Relaxed structures: P63mc BeO(0001)A on Pnma NdGaO3(110)

8 cells of BeO(0001)A on 1 of NdGaO3(110), with [11-20] along [001]; the film is strained by +1.7% and +0.9% in the plane and −0.3% along its normal. The learned potential PET-MAD placed the film on the substrate, for up to three pairs of terminations. DFT then relaxed up to 6 Å on each side of the interface, with the rest of the substrate held and the rest of the film rigid, and the same atoms of each slab alone.

The strained slab of P63mc BeO(0001)A alone (72 Be and 72 O atoms), relaxed in r2SCAN+rVV10:
144
Lattice="5.4229 0 0 0 9.4709 0 0 0 32" pbc="T T F"
Be 5.354 1.656 6.916
Be 1.326 4.096 6.918
Be 3.959 4.096 6.918
Be 2.643 6.391 6.916
Be 1.248 8.832 6.917
Be 4.037 8.832 6.917
O 1.226 0.874 7.103
O 4.059 0.874 7.103
O 5.354 3.278 7.067
O 2.643 3.355 7.104
O 1.348 5.609 7.103
O 3.938 5.609 7.103
O 2.643 8.013 7.066
O 5.354 8.091 7.104
Be 1.321 0.933 8.696
Be 3.964 0.932 8.696
Be 2.643 3.243 8.698
Be 1.253 5.668 8.696
Be 4.032 5.668 8.696
Be 5.354 7.978 8.698
Be 5.354 3.28 8.805
Be 2.643 8.015 8.805
O 2.643 1.706 9.282
O 5.354 1.716 9.268
O 1.278 4.068 9.269
O 4.008 4.067 9.27
O 5.354 6.441 9.282
O 2.643 6.451 9.268
O 1.297 8.803 9.269
O 3.989 8.803 9.269
Be 2.643 1.702 10.909
Be 5.354 1.702 10.909
Be 1.287 4.07 10.909
Be 3.999 4.07 10.909
Be 2.643 6.438 10.909
Be 5.354 6.438 10.909
Be 1.287 8.806 10.909
Be 3.999 8.806 10.909
O 1.286 0.91 11.435
O 3.998 0.91 11.435
O 2.642 3.278 11.435
O 5.353 3.278 11.435
O 1.286 5.646 11.435
O 3.998 5.646 11.435
O 2.642 8.014 11.435
O 5.353 8.014 11.435
Be 1.286 0.912 13.086
Be 3.998 0.912 13.086
Be 2.642 3.28 13.086
Be 5.354 3.28 13.086
Be 1.286 5.647 13.086
Be 3.998 5.647 13.086
Be 2.642 8.015 13.086
Be 5.354 8.015 13.086
O 2.643 1.704 13.612
O 5.354 1.704 13.612
O 1.287 4.072 13.612
O 3.999 4.072 13.612
O 2.643 6.44 13.612
O 5.354 6.44 13.612
O 1.287 8.807 13.612
O 3.999 8.807 13.612
Be 2.643 1.702 15.262
Be 5.354 1.702 15.262
Be 1.287 4.07 15.262
Be 3.999 4.07 15.262
Be 2.643 6.438 15.262
Be 5.354 6.438 15.262
Be 1.287 8.806 15.262
Be 3.999 8.806 15.262
O 1.286 0.91 15.788
O 3.998 0.91 15.788
O 2.642 3.278 15.788
O 5.353 3.278 15.788
O 1.286 5.646 15.788
O 3.998 5.646 15.788
O 2.642 8.014 15.788
O 5.353 8.014 15.788
Be 1.286 0.912 17.439
Be 3.998 0.912 17.439
Be 2.642 3.28 17.439
Be 5.354 3.28 17.439
Be 1.286 5.647 17.439
Be 3.998 5.647 17.439
Be 2.642 8.015 17.439
Be 5.354 8.015 17.439
O 2.643 1.704 17.964
O 5.354 1.704 17.964
O 1.287 4.072 17.964
O 3.999 4.072 17.964
O 2.643 6.44 17.964
O 5.354 6.44 17.964
O 1.287 8.807 17.964
O 3.999 8.807 17.964
Be 2.643 1.702 19.614
Be 5.354 1.702 19.614
Be 1.287 4.07 19.614
Be 3.999 4.07 19.614
Be 2.643 6.438 19.614
Be 5.354 6.438 19.614
Be 1.287 8.806 19.614
Be 3.999 8.806 19.614
O 1.286 0.91 20.14
O 3.998 0.91 20.14
O 2.642 3.278 20.14
O 5.353 3.278 20.14
O 1.286 5.646 20.14
O 3.998 5.646 20.14
O 2.642 8.014 20.14
O 5.353 8.014 20.14
Be 1.286 0.911 21.756
Be 3.998 0.906 21.79
Be 2.637 3.283 21.791
Be 5.359 3.282 21.791
Be 1.287 5.641 21.79
Be 3.998 5.647 21.756
Be 2.647 8.018 21.791
Be 5.348 8.018 21.791
O 2.643 1.705 22.28
O 5.354 1.704 22.28
O 3.998 4.071 22.28
O 2.643 6.44 22.28
O 5.355 6.44 22.28
O 1.287 8.806 22.28
O 1.287 4.072 22.407
O 3.998 8.807 22.407
Be 0.028 1.642 23.892
Be 2.545 1.641 23.893
Be 3.998 4.18 23.893
Be 2.74 6.377 23.892
Be 5.256 6.377 23.893
Be 1.287 8.915 23.893
Be 1.286 4.068 24.142
Be 3.998 8.803 24.142
O 1.286 0.906 24.375
O 3.997 5.641 24.375
O 3.997 1.016 24.534
O 2.725 3.226 24.535
O 5.269 3.226 24.532
O 1.286 5.752 24.534
O 0.013 7.962 24.535
O 2.558 7.961 24.532
Be 3.998 2.491 25.081
Be 1.286 7.227 25.081
